Relaxed structures: Nb(110) on TaN-ended Ta2N(10−11) (ε-Fe2N structure)

The metal film is strained to fit the substrate, and the learned potential PET-MAD placed it. DFT then relaxed the substrate's upper half and the film's two nearest planes, with the rest of the film rigid.

The substrate's slab alone (27 N and 54 Ta atoms), relaxed in r2SCAN+rVV10:
81
Lattice="-5.2859 4.9132 0 -11.0782 -9.8264 0 0 0 29.1835" pbc="T T F"
Ta -11.287 -8.196 5.5
Ta -9.356 -3.283 5.5
Ta -7.426 1.63 5.5
Ta -11.977 -2.789 5.998
Ta -4.76 -2.789 5.998
Ta -2.83 2.124 5.998
Ta -9 -5.879 6.497
Ta -7.069 -0.966 6.497
Ta -5.138 3.947 6.497
N -14.158 -5.761 6.634
N -6.941 -5.761 6.634
N -5.01 -0.848 6.634
Ta -12.063 -5.699 6.986
Ta -10.133 -0.786 6.986
Ta -2.916 -0.786 6.986
N -10.567 -7.167 7.172
N -8.636 -2.254 7.172
N -6.705 2.659 7.172
Ta -14.401 -3.817 7.468
Ta -7.184 -3.817 7.468
Ta -5.253 1.096 7.468
N -12.257 -3.701 7.834
N -5.041 -3.701 7.834
N -3.11 1.212 7.834
Ta -12.04 -8.503 8.128
Ta -10.11 -3.59 8.128
Ta -8.179 1.324 8.128
Ta -14.381 -6.654 8.697
Ta -12.45 -1.741 8.697
Ta -5.233 -1.741 8.697
Ta -10.115 -6.433 9.16
Ta -8.184 -1.52 9.16
Ta -6.253 3.393 9.16
Ta -12.456 -4.559 9.782
Ta -5.24 -4.559 9.782
Ta -3.309 0.354 9.782
N -10.319 -4.453 10.05
N -8.388 0.46 10.05
N -1.171 0.46 10.05
Ta -15.383 -4.344 10.294
Ta -8.166 -4.344 10.294
Ta -6.236 0.569 10.294
N -13.913 -5.875 10.627
N -6.697 -5.875 10.627
N -4.766 -0.962 10.627
Ta -12.463 -7.408 10.946
Ta -10.532 -2.495 10.946
Ta -3.316 -2.495 10.946
N -10.334 -7.33 11.16
N -8.403 -2.417 11.16
N -6.472 2.496 11.16
Ta -8.2 -7.184 11.402
Ta -6.269 -2.27 11.402
Ta -4.338 2.643 11.402
Ta -10.481 -5.37 11.96
Ta -8.55 -0.457 11.96
Ta -1.334 -0.457 11.96
Ta -13.594 -5.085 12.6
Ta -6.377 -5.085 12.6
Ta -4.447 -0.172 12.6
Ta -10.541 -8.178 13.153
Ta -8.611 -3.265 13.153
Ta -6.68 1.648 13.153
N -13.694 -3.153 13.431
N -6.477 -3.153 13.431
N -4.546 1.76 13.431
Ta -11.559 -3.15 13.544
Ta -4.342 -3.15 13.544
Ta -2.411 1.763 13.544
N -10.006 -4.62 14.004
N -8.075 0.293 14.004
N -0.858 0.293 14.004
Ta -8.513 -6.141 14.088
Ta -6.582 -1.228 14.088
Ta -4.651 3.685 14.088
Ta -11.635 -5.928 14.406
Ta -9.704 -1.014 14.406
Ta -2.488 -1.015 14.406
N -13.678 -6.245 14.549
N -11.747 -1.331 14.549
N -4.531 -1.331 14.549

The strained film alone (56 Nb atoms), relaxed in r2SCAN+rVV10:
56
Lattice="-5.2859 4.9132 0 -11.0782 -9.8264 0 0 0 29.1835" pbc="T T F"
Nb -12.829 -8.143 16.756
Nb -10.077 -6.388 16.756
Nb -12.756 -5.335 16.756
Nb -7.326 -4.633 16.756
Nb -15.436 -4.282 16.756
Nb -10.005 -3.58 16.756
Nb -4.574 -2.878 16.756
Nb -12.684 -2.527 16.756
Nb -7.253 -1.826 16.756
Nb -1.823 -1.124 16.756
Nb -9.933 -0.773 16.756
Nb -4.502 -0.071 16.756
Nb -7.181 0.982 16.756
Nb -4.43 2.737 16.756
Nb -11.452 -7.266 19.006
Nb -14.131 -6.213 19.006
Nb -8.701 -5.511 19.006
Nb -11.38 -4.458 19.006
Nb -5.949 -3.756 19.006
Nb -14.059 -3.405 19.006
Nb -8.628 -2.703 19.006
Nb -3.198 -2.002 19.006
Nb -11.308 -1.651 19.006
Nb -5.877 -0.949 19.006
Nb -0.447 -0.247 19.006
Nb -8.556 0.104 19.006
Nb -3.126 0.806 19.006
Nb -5.805 1.859 19.006
Nb -12.826 -8.143 21.344
Nb -10.075 -6.388 21.344
Nb -12.754 -5.335 21.344
Nb -7.323 -4.634 21.344
Nb -15.433 -4.283 21.344
Nb -10.002 -3.581 21.344
Nb -4.572 -2.879 21.344
Nb -12.681 -2.528 21.344
Nb -7.251 -1.826 21.344
Nb -1.82 -1.124 21.344
Nb -9.93 -0.773 21.344
Nb -4.499 -0.071 21.344
Nb -7.179 0.981 21.344
Nb -4.427 2.736 21.344
Nb -11.45 -7.266 23.675
Nb -14.13 -6.213 23.675
Nb -8.699 -5.511 23.675
Nb -11.378 -4.458 23.675
Nb -5.947 -3.756 23.675
Nb -14.057 -3.405 23.675
Nb -8.627 -2.703 23.675
Nb -3.196 -2.001 23.675
Nb -11.306 -1.651 23.675
Nb -5.875 -0.949 23.675
Nb -0.445 -0.247 23.675
Nb -8.554 0.104 23.675
Nb -3.124 0.806 23.675
Nb -5.803 1.859 23.675
